Relaxed surfaces of GeRuO4 (Cmmm)

Miller indices refer to the conventional cell with roughly a = 6.4 Å, b = 6.3 Å, c = 3.0 Å. A slab's termination, or an adsorbate's site, needn't be the most stable one. Unless it was free, the lattice is the bulk crystal's, which may come from another functional.

A (100) slab (8 Ge, 32 O and 8 Ru atoms), relaxed in r2SCAN:
48
Lattice="6.0395 0 0 0 6.3442 0 0 0 26.3633" pbc="T T F"
O 0 0 7.191
O 3.02 0 7.191
Ru 1.51 0 8.333
Ru 4.53 0 8.333
O 1.51 2.015 8.292
O 4.53 2.015 8.292
O 1.51 4.329 8.292
O 4.53 4.329 8.292
Ge 0 3.172 8.603
Ge 3.02 3.172 8.603
O 0 0 9.664
O 3.02 0 9.664
O 0 3.172 10.373
O 3.02 3.172 10.373
Ge 0 0 11.547
Ge 3.02 0 11.547
O 1.51 1.199 11.574
O 4.53 1.199 11.574
O 1.51 5.145 11.574
O 4.53 5.145 11.574
Ru 1.51 3.172 11.678
Ru 4.53 3.172 11.678
O 0 3.172 12.933
O 3.02 3.172 12.933
O 0 0 13.431
O 3.02 0 13.431
Ru 1.51 0 14.685
Ru 4.53 0 14.685
O 1.51 1.973 14.789
O 4.53 1.973 14.789
Ge 0 3.172 14.816
Ge 3.02 3.172 14.816
O 1.51 4.371 14.789
O 4.53 4.371 14.789
O 0 0 15.99
O 3.02 0 15.99
O 0 3.172 16.699
O 3.02 3.172 16.699
Ge 0 0 17.76
Ge 3.02 0 17.76
Ru 1.51 3.172 18.03
Ru 4.53 3.172 18.03
O 1.51 1.157 18.071
O 4.53 1.157 18.071
O 1.51 5.187 18.071
O 4.53 5.187 18.071
O 0 3.172 19.173
O 3.02 3.172 19.173

A (310) slab (12 Ge, 48 O and 12 Ru atoms), relaxed in r2SCAN with the first 32 atoms held:
72
Lattice="6.0395 0 0 0 10.0199 0 0 0 26.9217" pbc="T T F"
O 0 6.611 11.182
O 3.02 6.611 11.182
Ge 0 0 11.392
Ge 3.02 0 11.392
O 0 3.409 11.601
O 3.02 3.409 11.601
O 1.51 8.882 11.767
O 4.53 8.882 11.767
Ru 1.51 7.007 12.385
Ru 4.53 7.007 12.385
O 1.51 5.133 13.003
O 4.53 5.133 13.003
O 0 0.586 13.169
O 3.02 0.586 13.169
Ge 0 3.995 13.378
Ge 3.02 3.995 13.378
O 0 7.404 13.587
O 3.02 7.404 13.587
O 1.51 2.857 13.753
O 4.53 2.857 13.753
Ru 1.51 0.982 14.371
Ru 4.53 0.982 14.371
O 1.51 9.128 14.989
O 4.53 9.128 14.989
O 0 4.58 15.155
O 3.02 4.58 15.155
Ge 0 7.989 15.364
Ge 3.02 7.989 15.364
O 0 1.379 15.574
O 3.02 1.379 15.574
O 1.51 6.851 15.739
O 4.53 6.851 15.739
O 0 9.164 7.189
O 3.02 9.164 7.189
Ru 1.51 9.21 8.31
Ru 4.53 9.21 8.31
O 1.51 7.04 8.781
O 4.53 7.04 8.781
O 0 2.591 9.262
O 3.02 2.591 9.262
Ge 0 6.069 9.478
Ge 3.02 6.069 9.478
O 1.51 4.86 9.608
O 4.53 4.86 9.608
O 0 9.455 9.6
O 3.02 9.455 9.6
Ru 1.51 2.97 10.357
Ru 4.53 2.97 10.357
O 1.51 1.115 11.029
O 4.53 1.115 11.029
Ru 1.51 4.998 16.351
Ru 4.53 4.998 16.351
O 1.51 3.139 17.123
O 4.53 3.139 17.123
O 0 8.601 17.165
O 3.02 8.601 17.165
Ge 0 1.938 17.26
Ge 3.02 1.938 17.26
O 0 5.373 17.578
O 3.02 5.373 17.578
O 1.51 0.943 17.892
O 4.53 0.943 17.892
Ru 1.51 8.963 18.45
Ru 4.53 8.963 18.45
O 1.51 7.131 19.121
O 4.53 7.131 19.121
Ge 0 5.816 19.325
Ge 3.02 5.816 19.325
O 0 9.38 19.51
O 3.02 9.38 19.51
O 1.51 4.932 19.948
O 4.53 4.932 19.948

A (110) slab (6 Ge, 24 O and 6 Ru atoms), relaxed in r2SCAN with the first 12 atoms held:
36
Lattice="4.4612 0 0 0 6.0395 0 0 0 27.3153" pbc="T T F"
O 3.708 1.51 11.671
O 3.708 4.53 11.671
Ge 0.099 0 12.514
Ge 0.099 3.02 12.514
O 0.951 1.51 13.356
O 0.951 4.53 13.356
O 3.245 0 13.844
O 3.245 3.02 13.844
Ru 2.355 1.51 14.744
Ru 2.355 4.53 14.744
O 1.464 0 15.644
O 1.464 3.02 15.644
O 3.901 1.51 7.066
O 3.901 4.53 7.066
Ge 4.399 0 8.014
Ge 4.399 3.02 8.014
O 1.017 1.51 8.817
O 1.017 4.53 8.817
O 3.218 0 9.381
O 3.218 3.02 9.381
Ru 2.296 1.51 10.273
Ru 2.296 4.53 10.273
O 1.402 0 11.165
O 1.402 3.02 11.165
O 3.757 1.51 16.161
O 3.757 4.53 16.161
Ge 0.15 0 16.972
Ge 0.15 3.02 16.972
O 1.061 1.51 17.785
O 1.061 4.53 17.785
O 3.453 0 18.414
O 3.453 3.02 18.414
Ru 2.376 1.51 19.212
Ru 2.376 4.53 19.212
O 1.766 0 20.158
O 1.766 3.02 20.158
